Relaxed crystal structures

Li3Mn6As5 (Imm2), relaxed in r2SCAN:
{"group": "Imm2", "cell": {"a": 4.175, "b": 4.201, "c": 30.974}, "sites": [["As", "2a", 0, 0, 0], ["Mn", "2b", 0, 0.5, 0.043], ["Mn", "2b", 0, 0.5, 0.5447], ["As", "2a", 0, 0, 0.596], ["Mn", "2b", 0, 0.5, 0.1461], ["Mn", "2b", 0, 0.5, 0.6454], ["As", "2a", 0, 0, 0.1916], ["Li", "2b", 0, 0.5, 0.2471], ["Li", "2b", 0, 0.5, 0.7473], ["As", "2a", 0, 0, 0.7956], ["Mn", "2b", 0, 0.5, 0.3443], ["Mn", "2b", 0, 0.5, 0.8445], ["As", "2a", 0, 0, 0.3903], ["Li", "2b", 0, 0.5, 0.4423]]}

LiMn4As3 (I-4m2), relaxed in r2SCAN:
{"group": "I-4m2", "cell": {"a": 4.194, "c": 18.58}, "sites": [["As", "2a", 0, 0, 0], ["Mn", "4f", 0, 0.5, 0.0834], ["Mn", "4f", 0, 0.5, 0.9149], ["As", "4e", 0, 0, 0.3413], ["Li", "2c", 0, 0.5, 0.25]]}

Ba2Mn2As3F (Imm2), relaxed in r2SCAN:
{"group": "Imm2", "cell": {"a": 42.802, "b": 4.184, "c": 4.257}, "sites": [["As", "2a", 0, 0, 0.48], ["As", "2b", 0, 0.5, 0.1134], ["Ba", "4c", 0.0608, 0, -0.0011], ["As", "4c", 0.3977, 0, -0.0032], ["Mn", "4c", 0.1369, 0, 0.4967], ["Mn", "4c", 0.3637, 0, 0.4968], ["As", "4c", 0.1708, 0, -0.0034], ["Ba", "4c", 0.2866, 0, -0.0034], ["F", "4c", 0.2503, 0, 0.4966]]}

Ba2Mn3AsP3 (Imm2), relaxed in r2SCAN:
{"group": "Imm2", "cell": {"a": 49.333, "b": 4.043, "c": 4.086}, "sites": [["As", "2a", 0, 0, 0.485], ["As", "2b", 0, 0.5, 0.0983], ["Ba", "4c", 0.0535, 0, 0.0009], ["P", "4c", 0.4097, 0, -0.0014], ["Mn", "4c", 0.1182, 0, 0.4986], ["Mn", "4c", 0.3821, 0, 0.4987], ["P", "4c", 0.1456, 0, -0.0015], ["Ba", "4c", 0.3159, 0, -0.0015], ["P", "4c", 0.2225, 0, -0.0015], ["Mn", "4c", 0.2498, 0, 0.4985]]}

Sr2Mn3AsP3 (Imm2), relaxed in r2SCAN:
{"group": "Imm2", "cell": {"a": 46.977, "b": 3.974, "c": 4.01}, "sites": [["As", "2a", 0, 0, 0.485], ["As", "2b", 0, 0.5, 0.0842], ["Sr", "4c", 0.0527, 0, -0.0035], ["P", "4c", 0.4131, 0, -0.0035], ["Mn", "4c", 0.117, 0, 0.4966], ["Mn", "4c", 0.3834, 0, 0.4966], ["P", "4c", 0.1462, 0, -0.0034], ["Sr", "4c", 0.3165, 0, -0.0034], ["P", "4c", 0.2207, 0, -0.0033], ["Mn", "4c", 0.2498, 0, 0.4967]]}

Sr2Mn3PN3 (Imm2), relaxed in r2SCAN:
{"group": "Imm2", "cell": {"a": 43.718, "b": 3.489, "c": 3.863}, "sites": [["P", "2a", 0, 0, 0.8606], ["P", "2b", 0, 0.5, 0.485], ["Sr", "4c", 0.0561, 0, 0.3625], ["N", "4c", 0.4006, 0, -0.1379], ["Mn", "4c", 0.1289, 0, 0.3621], ["Mn", "4c", 0.388, 0, 0.362], ["N", "4c", 0.1409, 0, -0.1379], ["Sr", "4c", 0.3147, 0, 0.3621], ["N", "4c", 0.2296, 0, -0.1379], ["Mn", "4c", 0.2414, 0, 0.3621]]}
